Relaxed surfaces of Pd5SiLa (P4/mmm)

Miller indices refer to the conventional cell with roughly a = 4.1 Å, c = 7.3 Å. A slab's termination, or an adsorbate's site, needn't be the most stable one. Unless it was free, the lattice is the bulk crystal's, which may come from another functional.

A (001) slab (1 La, 5 Pd and 1 Si atoms), relaxed in RPBE with the first 3 atoms held:
7
Lattice="4.1426 0 0 0 4.1426 0 0 0 20.7278" pbc="T T F"
Pd 2.071 0 6.634
Pd 0 2.071 6.634
Si 0 0 7.986
Pd 2.071 0 9.438
Pd 0 2.071 9.438
Pd 0 0 11.433
La 2.071 2.071 11.789

A (001) slab with O added as an adsorbate (2 La, 1 O, 10 Pd and 2 Si atoms), relaxed in RPBE with the first 6 atoms held:
15
Lattice="4.1426 4.1426 0 -4.1426 4.1426 0 0 0 20.7278" pbc="T T F"
Pd 0 2.071 6.634
Pd -2.071 4.143 6.634
Pd 2.071 4.143 6.634
Pd 0 6.214 6.634
Si 0 0 7.986
Si 0 4.143 7.986
Pd 0 2.023 9.389
Pd -2.075 4.127 9.429
Pd 2.075 4.127 9.429
Pd 0 6.206 9.442
Pd 0 3.995 11.323
Pd 0 0.196 11.401
La -1.874 6.228 11.951
La 1.874 6.228 11.951
O 0 6.873 13.001

A (001) slab with O added as an adsorbate (2 La, 1 O, 10 Pd and 2 Si atoms), relaxed in RPBE with the first 6 atoms held:
15
Lattice="4.1426 4.1426 0 -4.1426 4.1426 0 0 0 20.7278" pbc="T T F"
Pd 0 2.071 6.634
Pd -2.071 4.143 6.634
Pd 2.071 4.143 6.634
Pd 0 6.214 6.634
Si 0 0 7.986
Si 0 4.143 7.986
Pd -0.001 2.073 9.434
Pd -2.071 4.145 9.417
Pd 2.071 4.144 9.432
Pd 0.001 6.215 9.434
Pd -4.026 4.144 11.378
Pd -0.116 4.144 11.378
La 2.071 2.219 11.908
La 2.071 6.071 11.909
O 2.071 4.145 13.002

A (001) slab with CO added as an adsorbate (1 C, 2 La, 1 O, 10 Pd and 2 Si atoms), relaxed in RPBE with the first 6 atoms held:
16
Lattice="4.1426 4.1426 0 -4.1426 4.1426 0 0 0 20.7278" pbc="T T F"
Pd 0 2.071 6.634
Pd -2.071 4.143 6.634
Pd 2.071 4.143 6.634
Pd 0 6.214 6.634
Si 0 0 7.986
Si 0 4.143 7.986
Pd -0.002 2.054 9.449
Pd -2.09 4.143 9.449
Pd 2.087 4.143 9.449
Pd -0.002 6.231 9.449
Pd -0.003 4.143 11.467
Pd 4.139 4.143 11.458
La 2.068 2.071 11.733
La 2.068 6.214 11.733
C 4.133 4.143 13.371
O 4.124 4.143 14.549

A (001) slab with CO added as an adsorbate (1 C, 2 La, 1 O, 10 Pd and 2 Si atoms), relaxed in RPBE with the first 8 atoms held:
16
Lattice="4.1426 4.1426 0 -4.1426 4.1426 0 0 0 20.7278" pbc="T T F"
La -2.071 2.071 6.458
La 2.071 2.071 6.458
Pd 0 0 6.825
Pd 0 4.143 6.825
Pd 0 2.071 8.825
Pd -2.071 4.143 8.825
Pd 2.071 4.143 8.825
Pd 0 6.214 8.825
Si 0 0 10.254
Si 0 4.143 10.254
Pd 0.048 2.071 11.647
Pd 2.071 4.094 11.647
Pd -2.071 4.191 11.647
Pd -0.049 6.214 11.647
C 2.072 2.071 12.684
O 2.071 2.071 13.88

A (001) slab with CO added as an adsorbate (1 C, 2 La, 1 O, 10 Pd and 2 Si atoms), relaxed in RPBE with the first 8 atoms held:
16
Lattice="4.1426 4.1426 0 -4.1426 4.1426 0 0 0 20.7278" pbc="T T F"
La -2.071 2.071 6.458
La 2.071 2.071 6.458
Pd 0 0 6.825
Pd 0 4.143 6.825
Pd 0 2.071 8.825
Pd -2.071 4.143 8.825
Pd 2.071 4.143 8.825
Pd 0 6.214 8.825
Si -4.122 4.143 10.238
Si -0.02 4.143 10.237
Pd 0.002 2.071 11.583
Pd -2.071 4.143 11.595
Pd 0.002 6.214 11.583
Pd 2.073 4.142 11.673
C 2.038 4.136 13.604
O 2.019 4.125 14.758
